Relaxed structures from a DFT study of an O vacancy holding one H in amorphous InGaZnO4 of low density (5.53 g/cm³)

They can include metastable forms and reference structures, such as a clean host or a free molecule. Learned potentials proposed many of the starting structures, and made any amorphous part.

A periodic cell (Ga24HIn24O95Zn24, charge -1), relaxed in HSE06:
168
Lattice="13.1425 0 0 0 13.1425 0 0 0 13.1425" pbc="T T T"
Zn 5.242 4.404 0.023
O 3.74 0.132 0.122
Zn 7.496 2.111 0.284
O 5.523 10.764 0.253
O 11.247 1.05 0.399
O 3.467 5.185 0.534
Zn 9.922 7.135 0.501
O 11.816 7.374 0.55
O 11.26 4.182 0.824
O 4.245 7.923 0.891
Ga 8.421 9.594 0.944
Ga 6.67 12.11 0.92
Ga 2.453 8.509 1.155
O 2.809 10.314 1.217
Zn 2.367 3.647 1.277
In 12.745 5.551 1.252
O 7.086 8.336 1.322
In 11.687 9.78 1.272
O 0.875 13.045 1.279
O 6.04 5.421 1.416
Ga 5.438 9.248 1.39
O 8.07 11.22 1.603
Ga 12.254 0.321 1.708
O 8.869 6.08 1.693
In 9.393 4.1 1.819
Zn 3.973 0.71 1.946
Ga 4.418 6.275 1.862
O 9.892 9.017 1.908
O 8.052 2.421 2.119
O 3.72 2.558 2.203
O 11.686 11.759 2.199
O 5.936 0.05 2.279
Ga 7.171 6.62 2.268
O 0.279 9.58 2.356
In 1.553 11.403 2.374
O 0.959 4.204 2.537
O 2.278 7.752 2.811
O 12.226 1.552 3.102
O 5.465 10.007 3.054
O 12.903 6.496 3.178
O 3.642 5.27 3.289
O 5.462 7.148 3.293
O 3.328 12.579 3.372
Ga 0.621 8.145 3.487
In 6.934 1.604 3.588
Ga 3.931 3.491 3.733
O 10.245 3.955 3.702
H 7.699 6.177 3.84
In 8.86 9.602 3.821
In 5.254 11.841 3.867
Ga 1.181 5.389 4.017
In 10.488 1.975 4.237
In 0.307 2.732 4.225
O 0.826 11.882 4.212
In 11.976 11.504 4.334
O 5.551 2.997 4.439
Zn 6.028 8.729 4.427
Zn 11.346 5.369 4.507
O 10.833 9.864 4.506
Ga 3.954 6.577 4.643
O 2.361 3.367 4.761
O 10.835 13.109 4.946
O 6.11 0.267 4.968
O 8.585 1.582 5.031
O 13.012 4.558 5.07
O 2.159 6.388 5.194
In 2.33 12.958 5.203
Zn 8.452 6.515 5.3
O 10.355 6.768 5.335
O 0.221 8.447 5.254
O 4.365 8.206 5.483
O 5.318 10.841 5.739
O 0.935 1.313 5.821
Zn 6.086 4.228 5.933
In 11.394 8.453 5.887
O 8.024 11.446 5.917
Zn 9.159 12.925 5.917
O 11.583 2.393 5.977
O 4.861 5.626 5.993
O 7.253 8.032 6.018
O 3.609 1.308 6.152
Ga 5.419 1.362 6.282
O 7.953 4.891 6.35
Ga 2.297 2.555 6.425
Zn 8.39 2.888 6.444
Zn 1.404 7.509 6.561
In 3.715 9.821 6.58
O 2.674 11.59 6.628
O 12.392 11.542 6.708
In 12.097 0.499 6.751
Zn 8.088 9.638 6.801
Ga 6.473 11.751 6.853
O 6.492 2.634 7.007
In 5.662 7.165 7.097
O 9.921 9.384 7.305
Zn 0.98 10.946 7.401
O 1.939 9.181 7.528
O 5.663 0.051 7.647
Zn 11.596 3.36 7.614
O 10.087 13.012 7.699
O 11.972 8.042 7.922
O 9.534 3.176 8.016
O 2.199 3.359 7.989
Zn 10.872 11.146 8.015
O 4.658 8.637 8.18
O 6.986 10.579 8.223
In 8.217 5.029 8.424
O 1.428 6.765 8.432
O 12.176 1.478 8.622
O 12.42 4.69 8.634
Ga 10.259 8.105 8.629
O 6.53 6.238 8.713
Zn 1.238 4.862 8.752
O 9.837 6.298 8.861
In 9.668 1.383 9.086
O 1.148 11.878 9.09
Ga 0.06 7.717 9.209
Ga 5.934 0.863 9.268
In 2.796 8.64 9.432
O 5.039 2.509 9.559
Zn 3.072 2.778 9.649
In 5.758 9.79 9.597
O 7.689 0.78 9.715
Ga 11.299 5.494 9.818
O 11.473 10.679 9.772
In 2.975 12.321 9.911
O 3.87 10.406 10.009
Ga 0.102 1.199 10.072
O 9.472 8.859 10.07
O 7.715 4.062 10.237
O 1.995 1.199 10.284
Zn 5.491 6.686 10.349
O 0.872 8.983 10.278
O 4.859 13.066 10.446
O 2.163 4.367 10.544
O 12.188 6.943 10.534
O 3.632 7.218 10.609
Ga 5.994 3.584 10.681
In 0.205 10.968 10.749
O 6.546 8.35 10.812
O 10.48 4.374 10.963
O 10.015 1.325 11.093
O 12.755 2.667 11.154
Ga 8.274 8.049 11.234
Ga 10.361 10.155 11.211
O 5.233 5.077 11.335
O 12.898 13.014 11.362
Zn 8.365 13.128 11.354
Ga 8.794 4.715 11.594
O 9.635 11.753 11.74
Ga 1.012 3.617 11.792
O 2.1 11.682 11.768
In 2.606 6.128 11.999
O 8.751 6.477 11.995
Zn 11.057 13.002 12.02
Zn 5.143 0.847 12.15
Zn 12.902 7.948 12.151
O 11.988 9.927 12.311
O 5.874 2.68 12.377
In 10.995 2.811 12.367
O 9.125 9.134 12.478
In 1.667 0.471 12.57
O 0.755 5.181 12.702
O 7.039 0.259 12.779
O 8.834 3.455 12.93
O 1.579 7.795 12.875
Zn 3.671 11.27 12.893
O 1.833 2.486 12.962

A periodic cell (Ga24HIn24O95Zn24, charge +1), relaxed in r2SCAN:
168
Lattice="13.1425 0 0 0 13.1425 0 0 0 13.1425" pbc="T T T"
O 3.749 0.092 0.1
Zn 5.273 4.301 0.052
Zn 7.517 2.049 0.233
O 5.475 10.739 0.259
O 11.291 1.027 0.392
Zn 9.999 7.157 0.356
O 11.878 7.441 0.441
O 3.475 5.078 0.563
O 11.3 4.15 0.804
Ga 8.417 9.618 0.872
Ga 6.668 12.092 0.85
O 7.029 8.36 1.104
In 12.734 5.605 1.171
In 11.716 9.808 1.191
Zn 2.303 3.593 1.324
O 0.927 13.035 1.26
O 6.064 5.482 1.399
O 4.159 7.839 1.44
Ga 2.256 8.412 1.422
Ga 5.367 9.26 1.408
O 2.98 10.166 1.353
O 8.099 11.245 1.499
O 9.02 6.076 1.648
Ga 12.315 0.33 1.711
In 9.414 4.039 1.766
O 9.9 8.926 1.775
Zn 4.012 0.726 1.899
Ga 4.372 6.079 1.856
Ga 7.341 6.687 1.955
O 8.032 2.373 2.076
O 0.46 9.503 2.092
O 3.794 2.6 2.17
O 11.732 11.745 2.178
In 1.651 11.403 2.319
O 5.941 13.14 2.255
O 0.999 4.41 2.528
O 1.807 7.408 2.965
O 12.322 1.602 3.087
O 12.478 6.593 3.107
O 5.651 9.861 3.116
O 3.374 12.569 3.322
O 4.065 5.295 3.497
Ga 0.134 8.288 3.49
In 6.974 1.492 3.559
O 10.113 3.957 3.716
O 7.118 6.987 3.744
Ga 3.978 3.41 3.774
In 9.308 9.044 3.821
In 5.252 11.734 3.814
Ga 0.99 5.753 3.901
O 11.502 9.453 4.063
In 10.547 1.972 4.173
O 0.873 11.775 4.169
In 0.323 2.895 4.26
Zn 11.191 5.484 4.303
In 12 11.455 4.306
Zn 6.222 8.589 4.484
O 5.55 2.816 4.555
O 2.413 3.262 4.755
O 10.872 13.069 4.91
O 6.209 0.093 4.98
O 8.634 1.548 5
O 12.884 4.738 4.958
Ga 3.8 6.29 5.041
O 10.158 6.991 5.04
H 8.034 11.103 5.05
In 2.341 12.904 5.164
Zn 8.284 6.49 5.251
O 4.467 7.985 5.328
O 0.267 8.214 5.336
O 2.059 6.085 5.409
O 5.441 10.654 5.69
O 0.961 1.255 5.823
O 11.671 2.404 5.906
In 11.459 8.383 5.943
O 8.136 11.422 5.967
Zn 9.228 13.042 5.963
Zn 6.06 4.097 6.07
O 3.645 1.198 6.159
Ga 5.463 1.296 6.21
O 7.297 8.047 6.209
O 7.908 4.878 6.319
O 4.812 5.458 6.342
Ga 2.346 2.463 6.434
Zn 8.441 2.89 6.384
In 3.752 9.634 6.452
O 2.749 11.431 6.487
O 12.437 11.471 6.63
In 12.196 0.485 6.698
Zn 1.385 7.369 6.672
Ga 6.413 11.682 6.848
O 6.59 2.489 7.04
Zn 8.167 9.524 7.04
In 5.762 7.077 7.228
O 10.051 9.386 7.266
Zn 1.053 10.864 7.329
Zn 11.667 3.389 7.53
O 1.988 9.086 7.51
O 5.649 13.129 7.62
O 10.137 12.986 7.678
O 9.606 3.191 7.939
O 12.053 7.959 7.939
O 2.209 3.267 8
Zn 10.96 11.159 7.993
O 4.707 8.617 8.14
O 7.059 10.618 8.236
In 8.299 4.981 8.42
O 12.188 1.467 8.579
O 12.484 4.671 8.614
O 1.514 6.706 8.552
Ga 10.355 8.089 8.665
Zn 1.3 4.788 8.774
O 9.911 6.275 8.809
O 6.664 6.224 8.852
O 1.197 11.81 9.016
In 9.741 1.408 9.065
Ga 5.987 0.869 9.207
Ga 0.108 7.652 9.269
In 2.846 8.588 9.433
O 5.074 2.504 9.524
O 7.746 0.763 9.642
In 5.781 9.812 9.596
Zn 3.123 2.717 9.652
O 11.519 10.572 9.706
Ga 11.346 5.457 9.801
In 3.013 12.29 9.883
Ga 0.12 1.192 10.034
O 9.409 8.888 9.973
O 3.885 10.368 10.026
O 7.758 3.967 10.214
O 2.022 1.155 10.289
O 0.917 8.918 10.35
Zn 5.564 6.678 10.446
O 4.909 13.042 10.387
O 12.146 6.947 10.55
O 2.248 4.311 10.552
Ga 6.019 3.567 10.671
O 3.715 7.224 10.675
In 0.233 10.948 10.713
O 6.544 8.381 10.843
O 10.493 4.342 10.928
O 10.048 1.308 11.085
O 12.787 2.667 11.099
Ga 8.281 8.039 11.187
Ga 10.376 10.141 11.158
O 12.91 12.996 11.312
Zn 8.388 13.111 11.288
O 5.296 5.059 11.396
Ga 8.806 4.685 11.562
O 9.66 11.742 11.678
Ga 1.043 3.595 11.776
O 2.108 11.627 11.763
In 2.636 6.094 12
O 8.744 6.459 11.964
Zn 11.081 12.974 12.02
Zn 5.141 0.799 12.099
Zn 13.042 8.002 12.115
In 11.036 2.787 12.339
O 12.017 9.969 12.251
O 5.875 2.631 12.364
O 9.185 9.106 12.422
In 1.683 0.454 12.529
O 0.76 5.19 12.626
O 7.038 0.226 12.702
O 8.833 3.43 12.909
Zn 3.626 11.187 12.897
O 1.799 2.469 13
O 1.672 7.753 12.966

A periodic cell (Ga24HIn24O95Zn24, charge +1), relaxed in HSE06:
168
Lattice="13.1425 0 0 0 13.1425 0 0 0 13.1425" pbc="T T T"
O 3.757 0.108 0.116
Zn 5.321 4.354 0.059
Zn 7.535 2.041 0.241
Zn 10.018 7.08 0.326
O 5.505 10.75 0.251
O 11.273 0.994 0.376
O 3.49 5.1 0.547
O 11.887 7.363 0.492
O 11.313 4.117 0.797
Ga 8.475 9.593 0.784
Ga 6.69 12.098 0.861
O 7.103 8.356 1.109
In 12.757 5.534 1.201
O 4.267 7.868 1.229
In 11.711 9.797 1.224
Zn 2.357 3.571 1.285
Ga 2.411 8.432 1.253
O 2.887 10.22 1.287
O 0.907 13.01 1.252
O 6.056 5.524 1.429
Ga 5.475 9.266 1.377
O 8.111 11.195 1.473
O 9.021 6.032 1.622
Ga 12.29 0.294 1.693
In 9.44 4.011 1.765
Ga 4.353 6.136 1.833
O 9.895 9.033 1.844
Zn 4.021 0.703 1.93
Ga 7.376 6.684 1.988
O 8.03 2.384 2.084
O 3.79 2.578 2.202
O 0.344 9.527 2.247
O 11.721 11.734 2.197
In 1.593 11.382 2.341
O 5.969 13.127 2.263
O 1.014 4.274 2.531
O 2.081 7.486 2.803
O 12.282 1.542 3.082
O 5.583 9.863 3.101
O 12.697 6.483 3.166
O 3.384 12.536 3.333
Ga 0.469 8.124 3.437
O 4.041 5.34 3.47
In 6.971 1.53 3.57
O 10.162 3.895 3.689
In 8.987 9.728 3.664
Ga 3.991 3.453 3.763
O 7.142 7 3.761
In 5.273 11.741 3.829
Ga 0.991 5.466 3.987
In 10.537 1.935 4.212
In 0.353 2.717 4.234
O 0.867 11.854 4.174
In 12.021 11.487 4.343
Zn 11.231 5.341 4.446
O 10.97 9.773 4.372
O 5.572 2.888 4.516
Zn 6.264 8.621 4.475
O 2.416 3.354 4.754
O 6.172 0.149 4.95
O 10.844 13.069 4.932
O 8.614 1.561 5.019
O 12.909 4.52 5.016
Ga 3.775 6.355 4.997
Zn 8.352 6.548 5.234
O 0.185 8.387 5.222
H 7.918 11.174 5.21
In 2.373 12.915 5.165
O 2.003 6.236 5.31
O 10.26 6.74 5.292
O 4.474 8.026 5.304
O 5.441 10.694 5.716
O 0.986 1.282 5.797
In 11.348 8.388 5.833
O 11.619 2.345 5.958
Zn 6.046 4.146 6.035
Zn 9.225 13.06 6.005
O 3.647 1.251 6.104
O 8.065 11.507 6.116
Ga 5.461 1.31 6.217
O 7.313 8.076 6.222
O 7.886 4.901 6.32
O 4.77 5.502 6.298
Ga 2.357 2.51 6.412
Zn 8.405 2.911 6.392
In 3.764 9.648 6.443
O 2.773 11.449 6.476
Zn 1.257 7.479 6.606
In 12.175 0.481 6.744
O 12.469 11.53 6.673
O 6.545 2.53 7.029
Ga 6.351 11.673 6.961
Zn 8.126 9.551 7.124
In 5.765 7.083 7.184
O 10.006 9.381 7.282
Zn 1.082 10.905 7.34
O 1.994 9.109 7.458
O 5.607 0.02 7.64
Zn 11.654 3.349 7.573
O 10.146 12.989 7.72
O 12.041 7.967 7.86
O 9.571 3.175 7.962
O 2.237 3.307 7.978
Zn 10.975 11.128 7.991
O 4.697 8.597 8.119
O 6.984 10.599 8.327
In 8.283 4.99 8.403
O 1.464 6.739 8.474
O 12.225 1.47 8.596
O 12.476 4.665 8.617
Ga 10.347 8.056 8.602
Zn 1.293 4.821 8.741
O 6.646 6.225 8.81
O 9.896 6.258 8.833
O 1.225 11.82 9.037
In 9.695 1.4 9.072
Ga 5.963 0.861 9.241
Ga 0.068 7.678 9.225
In 2.815 8.56 9.38
O 5.064 2.491 9.565
Zn 3.103 2.728 9.642
In 5.729 9.728 9.646
O 7.724 0.733 9.651
O 11.547 10.578 9.723
Ga 11.343 5.448 9.801
In 3.021 12.282 9.907
O 9.453 8.851 9.96
O 3.851 10.338 9.995
Ga 0.132 1.174 10.051
O 7.746 3.98 10.203
O 2.025 1.157 10.289
O 0.91 8.93 10.281
Zn 5.554 6.653 10.408
O 4.899 13.032 10.419
O 2.215 4.329 10.541
O 12.158 6.94 10.529
O 3.696 7.194 10.609
Ga 6.02 3.56 10.686
In 0.26 10.937 10.712
O 10.517 4.312 10.926
O 6.579 8.335 10.853
O 10.041 1.273 11.072
O 12.793 2.637 11.134
Ga 8.325 7.984 11.144
Ga 10.418 10.1 11.148
O 12.918 12.971 11.316
Zn 8.392 13.057 11.284
O 5.287 5.051 11.389
Ga 8.828 4.639 11.545
O 9.661 11.679 11.69
Ga 1.042 3.586 11.778
O 2.123 11.644 11.764
O 8.768 6.411 11.933
In 2.647 6.075 11.964
Zn 11.078 12.942 11.997
Zn 5.151 0.816 12.121
Zn 13.009 7.965 12.128
In 11.037 2.749 12.336
O 12.041 9.918 12.278
O 5.897 2.649 12.385
O 9.264 9.006 12.403
In 1.685 0.442 12.541
O 7.059 0.219 12.71
O 0.797 5.162 12.672
O 8.864 3.402 12.902
O 1.69 7.765 12.869
Zn 3.647 11.23 12.916
O 1.831 2.452 12.97

A periodic cell (Ga24HIn24O95Zn24, charge +1), relaxed in r2SCAN:
168
Lattice="13.1425 0 0 0 13.1425 0 0 0 13.1425" pbc="T T T"
O 3.705 0.144 0.122
Zn 5.313 4.366 0.102
Zn 10.071 7.062 0.144
Zn 7.522 2.102 0.285
O 5.452 10.822 0.282
O 11.328 1.103 0.386
O 11.912 7.412 0.386
O 3.482 5.066 0.562
O 11.279 4.211 0.81
Ga 8.178 9.678 0.844
Ga 6.648 12.149 0.924
O 6.775 8.413 1.062
In 11.67 9.804 1.207
Zn 2.278 3.554 1.298
In 12.778 5.611 1.254
Ga 2.125 8.42 1.336
O 3.07 10.154 1.327
O 0.921 13.021 1.299
O 9.725 8.782 1.356
Ga 5.096 9.387 1.477
O 6.03 5.549 1.556
O 8.026 11.264 1.636
Ga 12.3 0.333 1.713
O 9.022 6.151 1.693
O 3.967 7.852 1.664
In 9.445 4.064 1.825
Zn 3.953 0.717 1.942
Ga 4.281 6.089 1.877
Ga 7.29 6.832 1.897
O 0.609 9.423 2.014
O 8.076 2.396 2.124
O 11.692 11.753 2.132
O 5.894 0.076 2.299
O 3.7 2.584 2.251
In 1.648 11.355 2.332
O 0.947 4.26 2.55
O 1.306 6.994 2.644
O 11.818 6.562 2.974
O 12.242 1.619 3.065
In 9.939 7.649 3.101
O 5.619 9.937 3.145
Ga 13.04 8.085 3.342
O 11.485 9.224 3.32
O 3.325 12.519 3.335
O 3.889 5.35 3.518
In 6.943 1.561 3.595
O 7.676 7.433 3.642
Ga 3.93 3.434 3.824
O 10.102 3.961 3.791
Ga 1.294 5.521 3.94
In 5.276 11.809 3.886
In 10.474 1.925 4.169
In 11.844 11.31 4.226
O 0.745 11.722 4.152
In 0.23 2.863 4.279
O 5.57 2.982 4.505
Zn 11.258 5.365 4.5
Zn 6.323 8.784 4.519
O 2.343 3.487 4.803
O 10.868 13.057 4.888
O 6.128 0.219 5.013
O 8.598 1.522 5.015
O 13.017 4.809 4.96
Ga 3.873 6.405 5.073
O 10.184 7.024 5.144
In 2.243 12.898 5.128
O 0.021 8.259 5.194
O 4.556 8.088 5.288
H 10.593 10.327 5.269
O 2.114 6.371 5.355
Zn 8.284 6.604 5.417
O 5.366 10.746 5.739
O 0.936 1.308 5.761
O 11.668 2.449 5.86
In 11.295 8.707 5.936
O 7.994 11.428 5.943
Zn 9.179 12.849 5.859
O 3.602 1.312 6.002
Zn 6.086 4.163 6.048
O 7.308 8.17 6.199
Ga 5.4 1.352 6.282
O 7.941 4.91 6.289
O 4.886 5.563 6.322
Ga 2.297 2.523 6.412
Zn 8.423 2.852 6.387
In 3.708 9.713 6.438
O 2.702 11.524 6.525
Zn 1.175 7.51 6.58
In 12.13 0.474 6.655
O 12.425 11.511 6.72
Ga 6.433 11.785 6.851
O 6.551 2.563 7.045
Zn 8.127 9.767 6.979
In 5.779 7.206 7.249
O 1.922 9.145 7.441
Zn 1.018 10.94 7.37
O 9.915 9.399 7.461
Zn 11.641 3.317 7.574
O 10.107 13.03 7.638
O 5.544 0.044 7.66
O 9.566 3.171 7.948
O 11.993 7.995 7.859
O 2.198 3.312 7.988
Zn 10.911 11.219 8.038
O 4.634 8.683 8.122
O 6.976 10.714 8.31
In 8.27 4.943 8.412
O 1.443 6.759 8.443
O 12.195 1.484 8.538
O 12.461 4.65 8.594
Zn 1.275 4.848 8.736
Ga 10.317 8.043 8.686
O 6.609 6.155 8.78
O 9.888 6.229 8.778
In 9.673 1.369 9.065
O 1.159 11.861 9.062
Ga 0.047 7.697 9.195
Ga 5.928 0.855 9.268
In 2.777 8.586 9.382
O 5.046 2.513 9.589
Zn 3.094 2.754 9.648
In 5.686 9.9 9.609
O 7.687 0.794 9.692
Ga 11.334 5.445 9.774
O 11.455 10.666 9.753
In 2.969 12.316 9.919
Ga 0.119 1.231 10.003
O 3.778 10.362 10.069
O 9.618 8.702 10.198
O 2.011 1.196 10.271
O 7.735 4.017 10.255
O 0.847 8.957 10.291
Zn 5.503 6.647 10.353
O 2.204 4.351 10.533
O 12.189 6.906 10.502
O 4.875 13.03 10.463
O 3.65 7.161 10.559
Ga 6.002 3.582 10.718
O 6.472 8.328 10.653
In 0.168 10.98 10.726
O 10.465 4.473 11.016
O 10.004 1.432 11.088
O 12.748 2.723 11.055
Ga 8.166 8.153 11.214
Ga 10.282 10.225 11.191
Zn 8.347 0.032 11.347
O 12.914 13.06 11.311
O 5.314 5.1 11.444
Ga 8.755 4.771 11.595
O 9.702 11.899 11.636
Ga 1.007 3.618 11.761
O 2.054 11.647 11.798
In 2.63 6.074 11.964
O 8.643 6.562 12.042
Zn 13.03 7.999 12.046
Zn 11.095 13.096 11.995
Zn 5.123 0.84 12.159
O 8.643 9.59 12.23
In 11.023 2.864 12.341
O 11.919 9.967 12.271
O 5.865 2.678 12.425
In 1.63 0.463 12.551
O 0.791 5.175 12.698
O 7.023 0.285 12.773
O 1.709 7.799 12.826
Zn 3.623 11.259 12.867
O 1.777 2.475 12.959
O 8.766 3.555 12.974

A periodic cell (Ga24HIn24O95Zn24, charge +1), relaxed in HSE06:
168
Lattice="13.1425 0 0 0 13.1425 0 0 0 13.1425" pbc="T T T"
O 3.695 0.149 0.135
Zn 5.314 4.389 0.082
Zn 10.055 7.066 0.141
Zn 7.508 2.107 0.29
O 5.442 10.821 0.313
O 11.325 1.098 0.381
O 11.9 7.36 0.373
O 3.487 5.093 0.541
O 11.267 4.174 0.811
Ga 8.19 9.674 0.845
Ga 6.644 12.147 0.945
O 6.791 8.418 1.081
In 12.745 5.582 1.229
In 11.655 9.841 1.223
Zn 2.279 3.571 1.279
Ga 2.112 8.434 1.344
O 0.898 13.007 1.292
O 9.737 8.783 1.364
O 3.037 10.165 1.361
O 6.027 5.571 1.545
Ga 5.117 9.384 1.495
O 3.972 7.871 1.644
O 8.036 11.264 1.618
Ga 12.289 0.348 1.72
O 9.025 6.142 1.699
In 9.438 4.052 1.818
Ga 4.281 6.11 1.86
Ga 7.299 6.829 1.904
Zn 3.953 0.725 1.956
O 0.575 9.443 1.999
O 8.047 2.418 2.126
O 11.67 11.771 2.149
O 3.691 2.595 2.237
O 5.894 0.074 2.313
In 1.625 11.363 2.342
O 0.951 4.299 2.53
O 1.332 7.053 2.672
O 11.838 6.566 2.961
O 12.251 1.631 3.077
In 9.957 7.643 3.09
O 5.628 9.96 3.154
Ga 13.033 8.106 3.333
O 11.472 9.229 3.321
O 3.318 12.527 3.35
O 3.896 5.369 3.5
In 6.947 1.571 3.601
O 7.685 7.431 3.639
Ga 3.934 3.455 3.797
O 10.11 3.949 3.771
Ga 1.272 5.559 3.917
In 5.262 11.822 3.9
O 0.73 11.732 4.147
In 10.498 1.936 4.2
In 11.839 11.326 4.23
In 0.254 2.87 4.274
O 5.573 3.002 4.466
Zn 11.262 5.357 4.476
Zn 6.321 8.777 4.512
O 2.357 3.457 4.785
O 13.021 4.803 4.932
O 10.879 13.066 4.904
O 6.129 0.233 4.999
O 8.612 1.535 5.008
Ga 3.866 6.417 5.057
O 10.19 7.028 5.124
In 2.234 12.897 5.128
O 0.014 8.254 5.187
O 4.537 8.103 5.264
H 10.648 10.337 5.299
O 2.113 6.35 5.351
Zn 8.292 6.61 5.411
O 0.948 1.312 5.748
O 5.354 10.766 5.749
O 11.688 2.453 5.872
In 11.302 8.688 5.936
Zn 9.186 12.86 5.872
O 3.607 1.289 6.025
Zn 6.086 4.168 6.012
O 7.998 11.439 5.967
O 7.299 8.165 6.197
Ga 5.403 1.334 6.289
O 7.942 4.918 6.299
O 4.903 5.585 6.289
Ga 2.314 2.516 6.4
Zn 8.41 2.854 6.394
In 3.714 9.705 6.436
O 2.69 11.495 6.478
Zn 1.184 7.507 6.571
In 12.14 0.486 6.663
O 12.443 11.547 6.754
Ga 6.435 11.766 6.868
O 6.534 2.572 7.016
Zn 8.135 9.761 6.977
In 5.784 7.196 7.24
O 1.941 9.133 7.439
O 9.922 9.382 7.445
Zn 1.037 10.94 7.381
Zn 11.638 3.289 7.613
O 5.575 0.042 7.666
O 10.11 13.047 7.659
O 11.992 7.998 7.863
O 9.551 3.155 7.962
O 2.219 3.319 7.968
Zn 10.934 11.23 8.05
O 4.633 8.655 8.108
O 6.962 10.685 8.314
In 8.269 4.955 8.411
O 1.432 6.759 8.443
O 12.239 1.478 8.532
O 12.456 4.647 8.609
Zn 1.275 4.843 8.727
Ga 10.319 8.043 8.685
O 6.611 6.163 8.771
O 9.886 6.229 8.781
In 9.627 1.363 9.074
O 1.188 11.837 9.082
Ga 0.046 7.698 9.196
Ga 5.917 0.842 9.284
In 2.772 8.58 9.375
O 5.054 2.503 9.595
Zn 3.091 2.752 9.635
In 5.677 9.86 9.593
O 7.672 0.778 9.714
Ga 11.332 5.45 9.78
O 11.466 10.656 9.766
Ga 0.129 1.223 10.012
O 3.783 10.352 10.026
In 2.971 12.3 9.954
O 7.744 4.022 10.243
O 9.601 8.714 10.18
O 2.014 1.19 10.276
Zn 5.489 6.647 10.348
O 0.851 8.957 10.285
O 2.197 4.347 10.534
O 12.177 6.918 10.494
O 4.86 13.031 10.473
O 3.627 7.157 10.562
Ga 6.017 3.572 10.713
O 6.469 8.327 10.663
In 0.175 10.972 10.723
O 10.474 4.474 11.025
O 10.005 1.425 11.077
O 12.748 2.705 11.069
Ga 8.167 8.148 11.207
Ga 10.288 10.214 11.194
O 12.921 13.044 11.307
Zn 8.338 0.004 11.366
O 5.344 5.094 11.426
Ga 8.761 4.764 11.59
O 9.706 11.886 11.629
Ga 1.011 3.605 11.757
O 2.058 11.647 11.812
In 2.6 6.087 11.965
O 8.645 6.556 12.023
Zn 11.096 13.094 11.986
Zn 13.011 8.003 12.06
Zn 5.118 0.839 12.171
O 8.665 9.561 12.238
In 11.019 2.851 12.333
O 11.912 9.957 12.291
O 5.864 2.681 12.42
In 1.624 0.457 12.561
O 0.794 5.156 12.701
O 7.015 0.278 12.788
O 1.693 7.797 12.841
Zn 3.608 11.268 12.921
O 1.763 2.462 12.961
O 8.762 3.555 12.969
